Relaxed structures from a DFT study of a vacancy of Se beside a vacancy of Se in free-standing monolayer PdSe2 (pentagonal)

They can include metastable forms and reference structures, such as a clean host or a free molecule. Learned potentials proposed many of the starting structures, and made any amorphous part.

A slab (Pd24Se46, charge -2, net moment 2 μB), relaxed in HSE06:
70
Lattice="17.0428 11.6918 0 -17.0428 11.6918 0 0 0 17" pbc="T T F"
Se -14.203 10.113 7.56
Se -12.555 13.164 7.6
Se -1.263 18.909 7.603
Se 10.098 7.25 7.731
Se -8.512 10.146 7.676
Se 14.285 10.365 7.73
Se -6.902 13.102 7.679
Se -8.522 16.031 7.736
Se -2.823 16.011 7.691
Se 4.424 18.919 7.715
Se -6.916 7.219 7.789
Se -1.224 7.219 7.838
Se -2.84 10.151 7.764
Se -1.227 13.075 7.758
Se 2.845 15.994 7.775
Se 8.522 15.991 7.842
Se -2.893 4.269 7.851
Se 4.431 7.221 7.891
Se 2.831 10.145 7.887
Se 8.499 10.182 7.858
Se 4.436 13.07 7.864
Se 10.123 13.075 7.928
Se 2.768 4.266 7.963
Pd -14.789 12.373 8.276
Pd -0.622 21.13 8.347
Pd -11.98 9.476 8.359
Pd -9.126 12.388 8.383
Pd -6.294 15.332 8.438
Pd -3.462 18.251 8.378
Pd 5.06 3.626 8.534
Pd -3.457 6.546 8.539
Pd 7.899 6.547 8.532
Pd -9.147 6.55 8.508
Pd -6.305 9.473 8.464
Pd -0.637 9.467 8.547
Pd 10.738 9.47 8.498
Pd -3.458 12.394 8.461
Pd -0.617 15.32 8.468
Pd 2.204 18.248 8.463
Pd -0.688 3.584 8.623
Pd 2.21 6.532 8.644
Pd 5.051 9.457 8.618
Pd 2.208 12.392 8.577
Pd 7.888 12.399 8.629
Pd 5.055 15.315 8.553
Pd 10.73 15.31 8.643
Pd 13.575 12.433 8.734
Se -11.37 11.723 9.051
Se -0.041 17.58 9.142
Se -4.022 20.513 9.08
Se 1.619 20.521 9.125
Se -9.773 8.804 9.168
Se -4.096 8.793 9.243
Se -5.686 11.713 9.166
Se -9.745 14.599 9.175
Se -4.076 14.637 9.168
Se -5.67 17.565 9.173
Se 5.664 17.571 9.224
Se 1.502 2.754 9.323
Se -0.005 5.833 9.325
Se 5.698 5.839 9.333
Se -5.675 5.869 9.295
Se 1.557 8.765 9.343
Se 7.281 8.763 9.316
Se -0.024 11.708 9.273
Se 1.585 14.641 9.255
Se 7.265 14.643 9.331
Se -4.077 2.997 9.44
Se 11.353 11.644 9.354
Se 5.666 11.694 9.353

A slab (Pd24Se46, charge -2), relaxed in HSE06:
70
Lattice="17.0428 11.6918 0 -17.0428 11.6918 0 0 0 17" pbc="T T F"
Se -14.209 10.094 7.564
Se -12.585 13.147 7.643
Se 10.102 7.248 7.723
Se -8.513 10.15 7.698
Se 14.309 10.363 7.749
Se -6.91 13.1 7.703
Se -8.523 16.023 7.74
Se -2.819 16.019 7.71
Se -1.255 18.937 7.664
Se 4.425 18.917 7.71
Se -2.894 4.274 7.848
Se -6.916 7.225 7.787
Se -1.22 7.212 7.848
Se 4.424 7.218 7.848
Se 2.825 10.145 7.848
Se -2.841 10.153 7.775
Se 8.504 10.18 7.833
Se -1.231 13.081 7.765
Se 4.433 13.069 7.832
Se 2.843 15.991 7.761
Se 8.524 15.991 7.822
Se 2.769 4.266 7.924
Se 10.124 13.072 7.921
Pd -14.814 12.356 8.259
Pd -11.979 9.474 8.367
Pd -9.135 12.389 8.408
Pd -6.296 15.332 8.45
Pd -3.459 18.258 8.404
Pd -0.579 21.164 8.384
Pd 5.052 3.624 8.525
Pd -9.146 6.547 8.498
Pd -3.458 6.546 8.541
Pd 7.896 6.547 8.512
Pd -6.305 9.476 8.478
Pd -0.634 9.464 8.545
Pd 10.74 9.471 8.491
Pd -3.459 12.397 8.473
Pd -0.615 15.322 8.481
Pd 5.055 15.311 8.529
Pd 2.209 18.241 8.466
Pd -0.671 3.623 8.621
Pd 2.208 6.528 8.619
Pd 5.046 9.454 8.576
Pd 2.209 12.389 8.553
Pd 7.885 12.397 8.602
Pd 10.728 15.312 8.631
Pd 13.564 12.431 8.744
Se -11.376 11.712 9.082
Se -4.019 20.522 9.091
Se -9.774 8.794 9.176
Se -5.686 11.714 9.186
Se -9.756 14.603 9.184
Se -4.076 14.641 9.18
Se 1.594 14.635 9.247
Se -5.675 17.569 9.178
Se -0.027 17.577 9.169
Se 5.666 17.563 9.212
Se 1.646 20.514 9.154
Se 1.482 2.73 9.259
Se 5.69 5.845 9.3
Se -5.678 5.868 9.288
Se -4.095 8.792 9.252
Se 1.568 8.765 9.317
Se 7.274 8.763 9.283
Se -0.018 11.705 9.266
Se 5.661 11.689 9.317
Se 7.265 14.639 9.306
Se -4.084 3.002 9.436
Se 0.003 5.847 9.353
Se 11.334 11.643 9.365

A slab (Pd24Se46, charge -1, net moment 1 μB), relaxed in HSE06:
70
Lattice="17.0428 11.6918 0 -17.0428 11.6918 0 0 0 17" pbc="T T F"
Se -14.179 10.108 7.579
Se -1.249 18.948 7.646
Se 10.104 7.24 7.7
Se 14.298 10.343 7.713
Se -8.534 16.007 7.746
Se -2.83 16.013 7.697
Se 2.84 16.009 7.744
Se 4.45 18.912 7.702
Se -6.911 7.226 7.828
Se -1.233 7.208 7.841
Se 4.414 7.223 7.792
Se -2.85 10.149 7.797
Se 2.822 10.149 7.803
Se -8.519 10.152 7.772
Se 8.514 10.179 7.766
Se -12.652 13.1 7.779
Se -6.934 13.081 7.767
Se -1.245 13.079 7.76
Se 4.43 13.078 7.777
Se 10.133 13.093 7.846
Se 8.532 16.003 7.815
Se -2.884 4.268 7.853
Se 2.782 4.278 7.882
Pd -14.847 12.343 8.329
Pd -11.973 9.462 8.41
Pd 10.749 9.473 8.436
Pd -3.454 18.257 8.385
Pd 2.215 18.26 8.443
Pd -0.592 21.183 8.37
Pd 5.027 3.615 8.55
Pd -9.144 6.544 8.529
Pd 7.892 6.545 8.478
Pd -6.306 9.472 8.535
Pd -0.632 9.46 8.539
Pd 5.049 9.459 8.516
Pd -9.163 12.39 8.482
Pd -3.466 12.396 8.494
Pd 2.209 12.394 8.515
Pd 7.899 12.395 8.537
Pd -6.306 15.325 8.465
Pd -0.62 15.326 8.46
Pd 5.054 15.313 8.502
Pd -0.657 3.599 8.604
Pd -3.459 6.536 8.564
Pd 2.202 6.531 8.579
Pd 10.735 15.311 8.617
Pd 13.6 12.427 8.684
Se -0.018 17.583 9.142
Se -4.027 20.517 9.071
Se 1.631 20.539 9.145
Se 1.516 2.764 9.248
Se -9.778 8.779 9.238
Se 7.279 8.773 9.223
Se -11.39 11.68 9.193
Se -5.684 11.711 9.244
Se -0.012 11.706 9.247
Se 5.671 11.692 9.247
Se -9.771 14.618 9.22
Se -4.079 14.647 9.186
Se 1.591 14.639 9.22
Se -5.671 17.569 9.161
Se 5.662 17.553 9.22
Se 0.001 5.84 9.33
Se -5.678 5.859 9.321
Se 5.678 5.852 9.252
Se -4.089 8.782 9.284
Se 1.581 8.769 9.286
Se 11.375 11.658 9.258
Se 7.265 14.626 9.27
Se -4.082 2.979 9.421

A slab (Pd24Se46, charge +2), relaxed in rev-vdW-DF2:
70
Lattice="17.0348 11.7633 0 -17.0348 11.7633 0 0 0 18" pbc="T T F"
Se -14.225 10.246 8.118
Se 14.152 10.272 8.13
Se -2.847 16.103 8.142
Se -6.918 7.276 8.205
Se -1.228 7.263 8.244
Se 10.104 7.296 8.208
Se -8.533 10.232 8.207
Se -2.824 10.219 8.188
Se 8.489 10.231 8.211
Se -6.923 13.161 8.21
Se -1.215 13.167 8.207
Se 10.112 13.206 8.203
Se -8.546 16.104 8.224
Se 4.452 19.026 8.213
Se -1.202 19.054 8.153
Se -2.792 4.264 8.327
Se 2.81 4.334 8.313
Se 4.399 7.288 8.318
Se 2.817 10.225 8.295
Se -12.597 13.168 8.305
Se 4.428 13.177 8.26
Se 2.82 16.128 8.289
Se 8.52 16.107 8.256
Pd 10.745 9.543 8.933
Pd -14.818 12.49 8.934
Pd -3.433 18.364 8.919
Pd -0.67 21.282 8.866
Pd -9.142 6.587 8.998
Pd -3.471 6.556 8.964
Pd 7.893 6.588 9.003
Pd -11.998 9.519 8.956
Pd -6.301 9.521 8.961
Pd -0.621 9.513 9.032
Pd 5.053 9.532 9.047
Pd -9.151 12.468 9.001
Pd -3.452 12.466 8.954
Pd 2.203 12.472 9.046
Pd 7.902 12.47 9
Pd -6.302 15.407 8.956
Pd -0.629 15.425 8.968
Pd 5.051 15.417 9.037
Pd 10.749 15.419 9.042
Pd 2.221 18.382 9.035
Pd 5.04 3.632 9.071
Pd -0.579 3.657 9.133
Pd 2.184 6.574 9.083
Pd 13.568 12.449 9.068
Se -9.769 8.831 9.741
Se -4.07 8.811 9.71
Se -5.677 11.761 9.74
Se 11.347 11.771 9.697
Se -4.066 14.713 9.707
Se -5.647 17.65 9.686
Se -4.059 20.604 9.69
Se 1.543 20.674 9.672
Se -5.702 5.912 9.785
Se -0.048 5.884 9.848
Se 5.682 5.879 9.797
Se 7.296 8.834 9.781
Se -11.361 11.731 9.797
Se -0.034 11.771 9.793
Se 5.674 11.778 9.792
Se -9.738 14.706 9.792
Se 1.575 14.719 9.812
Se 7.284 14.707 9.792
Se -0.021 17.675 9.756
Se 5.669 17.662 9.792
Se -4.059 2.929 9.882
Se 1.632 2.903 9.872
Se 1.598 8.836 9.86

A slab (Pd24Se46, charge +1, net moment 1 μB), relaxed in rev-vdW-DF2:
70
Lattice="17.0348 11.7633 0 -17.0348 11.7633 0 0 0 18" pbc="T T F"
Se -14.232 10.203 8.094
Se -6.915 7.281 8.224
Se -1.236 7.261 8.231
Se 10.112 7.306 8.218
Se -8.531 10.231 8.199
Se -2.833 10.225 8.199
Se 8.509 10.236 8.243
Se 14.229 10.333 8.211
Se -6.928 13.173 8.21
Se -1.218 13.175 8.216
Se -8.538 16.113 8.22
Se -2.836 16.124 8.165
Se 4.447 19.025 8.205
Se -1.2 19.094 8.201
Se -2.848 4.282 8.28
Se 2.794 4.321 8.295
Se 4.404 7.281 8.299
Se 2.82 10.217 8.292
Se -12.633 13.169 8.26
Se 4.435 13.168 8.268
Se 10.136 13.199 8.255
Se 2.828 16.117 8.274
Se 8.526 16.104 8.271
Pd -14.868 12.458 8.845
Pd -11.997 9.521 8.933
Pd -3.429 18.38 8.942
Pd -0.615 21.316 8.934
Pd 5.029 3.628 9.038
Pd -9.141 6.588 9.002
Pd -3.468 6.569 8.975
Pd 7.894 6.588 9.003
Pd -6.303 9.53 8.97
Pd -0.625 9.509 9.019
Pd 5.053 9.523 9.045
Pd 10.76 9.548 8.966
Pd -9.161 12.47 8.975
Pd -3.454 12.475 8.958
Pd 2.207 12.464 9.044
Pd 7.914 12.469 9.031
Pd -6.299 15.416 8.96
Pd -0.622 15.43 8.981
Pd 5.057 15.409 9.034
Pd 2.222 18.37 9.025
Pd -0.632 3.623 9.063
Pd 2.182 6.559 9.059
Pd 10.75 15.418 9.07
Pd 13.622 12.481 9.155
Se -9.773 8.835 9.734
Se -4.074 8.822 9.728
Se -11.383 11.74 9.749
Se -5.681 11.771 9.736
Se 11.388 11.77 9.743
Se -4.066 14.721 9.712
Se -5.649 17.658 9.705
Se -4.04 20.618 9.707
Se 1.6 20.657 9.719
Se 1.558 2.842 9.788
Se -0.047 5.844 9.797
Se -5.693 5.914 9.798
Se 5.676 5.87 9.787
Se 1.588 8.814 9.836
Se 7.291 8.826 9.786
Se -0.029 11.763 9.785
Se 5.681 11.766 9.795
Se -9.756 14.703 9.763
Se 1.586 14.715 9.802
Se 7.284 14.708 9.806
Se -0.011 17.678 9.767
Se 5.668 17.658 9.78
Se -4.048 2.972 9.906

A slab (Pd24Se46), relaxed in rev-vdW-DF2:
70
Lattice="17.0348 11.7633 0 -17.0348 11.7633 0 0 0 18" pbc="T T F"
Se -14.239 10.169 8.098
Se -2.895 4.301 8.234
Se -6.917 7.29 8.238
Se -1.239 7.256 8.231
Se 10.116 7.31 8.212
Se -8.535 10.232 8.212
Se -2.842 10.23 8.217
Se 8.526 10.238 8.245
Se 14.324 10.403 8.224
Se -6.937 13.183 8.229
Se -1.221 13.181 8.232
Se -8.537 16.116 8.23
Se -2.822 16.142 8.183
Se 4.439 19.025 8.209
Se -1.19 19.127 8.228
Se 2.758 4.29 8.332
Se 4.396 7.265 8.296
Se 2.814 10.206 8.296
Se -12.683 13.168 8.267
Se 4.432 13.158 8.267
Se 10.154 13.196 8.263
Se 2.828 16.106 8.263
Se 8.526 16.107 8.261
Pd -14.921 12.416 8.828
Pd -11.995 9.522 8.931
Pd -3.419 18.4 8.94
Pd -0.696 3.588 9.046
Pd 5.008 3.621 9.045
Pd -9.142 6.588 9.002
Pd -3.467 6.581 8.981
Pd 7.893 6.587 9.001
Pd -6.307 9.539 8.987
Pd -0.631 9.506 9.018
Pd 5.049 9.511 9.037
Pd 10.778 9.554 8.956
Pd -9.173 12.471 8.977
Pd -3.457 12.483 8.97
Pd 2.207 12.455 9.047
Pd 7.924 12.467 9.027
Pd -6.298 15.427 8.971
Pd -0.618 15.433 8.997
Pd 5.058 15.399 9.023
Pd 2.218 18.357 9.026
Pd -0.552 21.35 8.955
Pd 2.171 6.538 9.066
Pd 10.746 15.416 9.071
Pd 13.673 12.522 9.17
Se -9.776 8.832 9.743
Se -4.079 8.831 9.749
Se -11.404 11.743 9.737
Se -5.684 11.78 9.746
Se 11.436 11.771 9.732
Se -4.065 14.734 9.718
Se -5.645 17.675 9.709
Se -4.006 20.65 9.669
Se 1.462 2.771 9.775
Se -0.059 5.81 9.779
Se -5.688 5.911 9.796
Se 5.671 5.864 9.79
Se 1.574 8.795 9.829
Se 7.289 8.822 9.774
Se -0.029 11.757 9.788
Se 5.689 11.755 9.78
Se -9.776 14.7 9.758
Se 1.593 14.709 9.8
Se 7.287 14.706 9.794
Se 5.668 17.649 9.768
Se -0.01 17.685 9.779
Se 1.646 20.639 9.769
Se -4.045 3.006 9.902

A slab (Pd24Se46, charge -1, net moment 1 μB), relaxed in r2SCAN+rVV10:
70
Lattice="16.9274 11.692 0 -16.9274 11.692 0 0 0 18" pbc="T T F"
Se -14.132 10.034 8.024
Se -8.484 10.16 8.145
Se -2.981 4.284 8.242
Se -6.873 7.24 8.239
Se -1.255 7.207 8.227
Se 10.052 7.302 8.237
Se -2.832 10.179 8.195
Se -12.66 13.077 8.24
Se -6.893 13.129 8.162
Se -1.189 13.112 8.247
Se -8.492 16.039 8.205
Se -2.759 16.084 8.185
Se 4.438 18.862 8.178
Se 14.391 10.491 8.288
Se 2.823 15.966 8.299
Se 8.452 15.991 8.325
Se -1.124 19.071 8.312
Se 4.344 7.193 8.405
Se 2.797 10.112 8.398
Se 8.482 10.186 8.37
Se 4.419 13.047 8.376
Se 10.096 13.123 8.393
Se 2.654 4.188 8.456
Pd -11.893 9.44 8.842
Pd -14.883 12.212 8.766
Pd -6.273 9.498 8.933
Pd -9.118 12.394 8.883
Pd -3.431 12.428 8.921
Pd -6.254 15.359 8.911
Pd -3.356 18.334 8.915
Pd -0.838 3.479 9.024
Pd -9.084 6.547 9.008
Pd 7.843 6.547 9.027
Pd -3.472 6.569 8.983
Pd -0.647 9.442 9.008
Pd 10.752 9.527 8.989
Pd -0.592 15.347 9.024
Pd 2.235 18.217 9.027
Pd -0.402 21.306 8.997
Pd 4.935 3.566 9.057
Pd 2.113 6.452 9.136
Pd 5.016 9.427 9.139
Pd 2.192 12.359 9.114
Pd 7.878 12.392 9.147
Pd 5.034 15.289 9.09
Pd 10.654 15.345 9.162
Pd 13.645 12.573 9.255
Se -11.337 11.658 9.626
Se -4.034 14.672 9.647
Se -3.895 20.599 9.595
Se 1.289 2.594 9.746
Se -0.123 5.714 9.721
Se -9.695 8.795 9.688
Se -4.063 8.817 9.72
Se -5.658 11.735 9.656
Se -9.723 14.595 9.672
Se -5.585 17.592 9.655
Se 5.636 5.788 9.819
Se -5.676 5.922 9.825
Se 7.253 8.749 9.847
Se -0.05 11.677 9.787
Se 11.421 11.715 9.79
Se 1.594 14.61 9.831
Se 5.631 17.55 9.774
Se 0.021 17.582 9.799
Se 1.748 20.505 9.761
Se 1.515 8.704 9.858
Se 5.655 11.662 9.876
Se 7.246 14.63 9.875
Se -4.032 3.064 9.976

A slab (Pd24Se46, charge -1, net moment 1 μB), relaxed in rev-vdW-DF2:
70
Lattice="17.0348 11.7633 0 -17.0348 11.7633 0 0 0 18" pbc="T T F"
Se -14.226 10.101 8.036
Se -8.541 10.224 8.129
Se -6.943 13.206 8.136
Se -2.985 4.309 8.222
Se -6.925 7.285 8.212
Se -1.268 7.255 8.195
Se 10.11 7.344 8.196
Se -2.848 10.242 8.168
Se -12.735 13.158 8.22
Se -1.204 13.194 8.22
Se -8.544 16.135 8.173
Se -2.777 16.18 8.158
Se 4.453 18.987 8.186
Se 4.372 7.245 8.346
Se 8.533 10.251 8.315
Se 14.469 10.546 8.261
Se 4.438 13.137 8.342
Se 10.15 13.206 8.349
Se 2.841 16.073 8.288
Se 8.504 16.093 8.294
Se -1.143 19.184 8.292
Se 2.685 4.224 8.401
Se 2.813 10.182 8.351
Pd -14.972 12.302 8.758
Pd -11.972 9.5 8.86
Pd -6.316 9.553 8.917
Pd -9.177 12.469 8.878
Pd -3.456 12.5 8.905
Pd -6.298 15.447 8.894
Pd -3.388 18.438 8.901
Pd -0.825 3.509 9.005
Pd 4.972 3.593 9.033
Pd -9.144 6.586 8.997
Pd -3.494 6.606 8.963
Pd 7.891 6.586 8.994
Pd -0.652 9.499 8.988
Pd 10.809 9.579 8.958
Pd -0.601 15.437 9.012
Pd 2.241 18.33 9.038
Pd -0.428 21.427 8.997
Pd 2.135 6.498 9.095
Pd 5.045 9.488 9.098
Pd 2.203 12.435 9.092
Pd 7.924 12.467 9.112
Pd 5.063 15.383 9.079
Pd 10.718 15.435 9.136
Pd 13.718 12.634 9.241
Se -11.403 11.731 9.644
Se -4.068 14.754 9.644
Se -5.627 17.691 9.646
Se -3.94 20.712 9.594
Se 1.315 2.628 9.738
Se -0.109 5.752 9.708
Se -9.757 8.843 9.7
Se -4.096 8.863 9.71
Se -5.693 11.8 9.652
Se -9.786 14.685 9.674
Se 5.672 5.829 9.793
Se -5.708 5.948 9.812
Se 1.525 8.756 9.839
Se 7.292 8.801 9.816
Se -0.049 11.742 9.779
Se 11.48 11.778 9.773
Se 1.595 14.693 9.831
Se 0.014 17.68 9.806
Se 5.672 17.65 9.784
Se 1.733 20.626 9.781
Se 5.691 11.729 9.856
Se 7.288 14.71 9.864
Se -4.064 3.071 9.964

A slab (Pd24Se46, charge -2), relaxed in r2SCAN+rVV10:
70
Lattice="16.9274 11.692 0 -16.9274 11.692 0 0 0 18" pbc="T T F"
Se -14.127 9.95 7.981
Se -8.491 10.159 8.083
Se -2.844 10.199 8.144
Se -6.904 13.159 8.093
Se -3.097 4.304 8.198
Se -6.881 7.244 8.213
Se -1.297 7.204 8.162
Se 10.055 7.343 8.211
Se -12.748 13.048 8.214
Se -1.176 13.131 8.237
Se -8.497 16.055 8.151
Se -2.706 16.138 8.173
Se 4.461 18.819 8.157
Se 14.603 10.683 8.292
Se 2.834 15.935 8.318
Se 8.436 15.983 8.343
Se 4.311 7.161 8.417
Se 2.789 10.082 8.42
Se 8.51 10.2 8.413
Se 4.425 13.025 8.421
Se -1.054 19.158 8.407
Se 2.553 4.081 8.515
Se 10.107 13.141 8.458
Pd -14.981 12.059 8.723
Pd -11.87 9.416 8.783
Pd -9.131 12.396 8.799
Pd -6.251 15.389 8.848
Pd -6.282 9.518 8.875
Pd -3.431 12.453 8.862
Pd -3.304 18.399 8.875
Pd -1.016 3.358 8.969
Pd 4.877 3.527 9.037
Pd -9.084 6.547 9
Pd 7.843 6.548 9
Pd -3.506 6.599 8.954
Pd -0.671 9.43 8.957
Pd 10.809 9.568 8.963
Pd -0.57 15.357 9.043
Pd 2.264 18.188 9.047
Pd -0.225 21.429 9.03
Pd 2.063 6.388 9.124
Pd 2.189 12.334 9.137
Pd 5.04 15.269 9.126
Pd 5.01 9.398 9.152
Pd 7.889 12.391 9.202
Pd 10.629 15.371 9.218
Pd 13.74 12.728 9.277
Se -11.349 11.646 9.542
Se -3.794 20.706 9.484
Se -0.187 5.629 9.593
Se -5.666 11.762 9.579
Se -9.752 14.587 9.587
Se -4.03 14.705 9.58
Se -5.552 17.626 9.583
Se 1.083 2.413 9.707
Se -9.677 8.804 9.657
Se -4.076 8.852 9.683
Se 5.631 5.752 9.789
Se -5.703 5.968 9.843
Se 1.465 8.649 9.827
Se 7.255 8.732 9.849
Se -0.065 11.656 9.762
Se 11.507 11.739 9.786
Se 5.64 17.543 9.787
Se 0.054 17.583 9.839
Se 1.855 20.483 9.802
Se 5.663 11.628 9.907
Se 1.602 14.588 9.856
Se 7.25 14.628 9.917
Se -4.042 3.144 10.019

A slab (Pd24Se46, charge -2), relaxed in rev-vdW-DF2:
70
Lattice="17.0348 11.7633 0 -17.0348 11.7633 0 0 0 18" pbc="T T F"
Se -14.213 10.015 7.962
Se -1.307 7.252 8.147
Se -8.542 10.223 8.062
Se -2.856 10.264 8.128
Se -6.952 13.241 8.071
Se -8.548 16.158 8.134
Se 4.482 18.937 8.15
Se -3.105 4.327 8.196
Se -6.929 7.29 8.2
Se 10.114 7.391 8.202
Se -12.831 13.133 8.197
Se -1.186 13.216 8.226
Se -2.719 16.241 8.159
Se 14.688 10.748 8.285
Se 2.857 16.037 8.317
Se 8.493 16.082 8.339
Se 4.338 7.214 8.409
Se 2.812 10.149 8.415
Se 8.564 10.265 8.405
Se 4.449 13.11 8.421
Se -1.068 19.281 8.402
Se 2.58 4.117 8.496
Se 10.166 13.224 8.455
Pd -15.074 12.14 8.713
Pd -11.946 9.473 8.778
Pd -9.188 12.472 8.79
Pd -6.292 15.481 8.838
Pd -3.527 6.638 8.948
Pd -6.322 9.575 8.864
Pd -3.452 12.529 8.855
Pd -3.331 18.508 8.876
Pd -1.009 3.377 8.967
Pd 4.913 3.552 9.032
Pd -9.142 6.587 9
Pd 7.893 6.588 9
Pd -0.674 9.488 8.955
Pd 10.873 9.623 8.968
Pd -0.575 15.45 9.045
Pd -0.24 21.561 9.032
Pd 2.082 6.43 9.123
Pd 2.203 12.409 9.144
Pd 5.072 15.363 9.136
Pd 2.278 18.3 9.053
Pd 5.043 9.457 9.162
Pd 7.939 12.467 9.21
Pd 10.697 15.466 9.223
Pd 13.825 12.798 9.287
Se -11.415 11.714 9.545
Se -3.829 20.822 9.504
Se -0.181 5.658 9.597
Se -5.699 11.829 9.58
Se -9.813 14.673 9.595
Se -4.061 14.79 9.584
Se -5.587 17.725 9.591
Se 1.098 2.427 9.714
Se -9.742 8.856 9.661
Se -4.107 8.902 9.683
Se 5.672 5.784 9.798
Se 1.47 8.697 9.841
Se -0.064 11.722 9.774
Se 11.582 11.805 9.803
Se 5.68 17.649 9.8
Se 1.855 20.611 9.805
Se -5.731 6.001 9.851
Se 7.299 8.781 9.866
Se 5.703 11.697 9.929
Se 1.606 14.674 9.872
Se 7.293 14.715 9.938
Se 0.057 17.686 9.853
Se -4.071 3.16 10.038
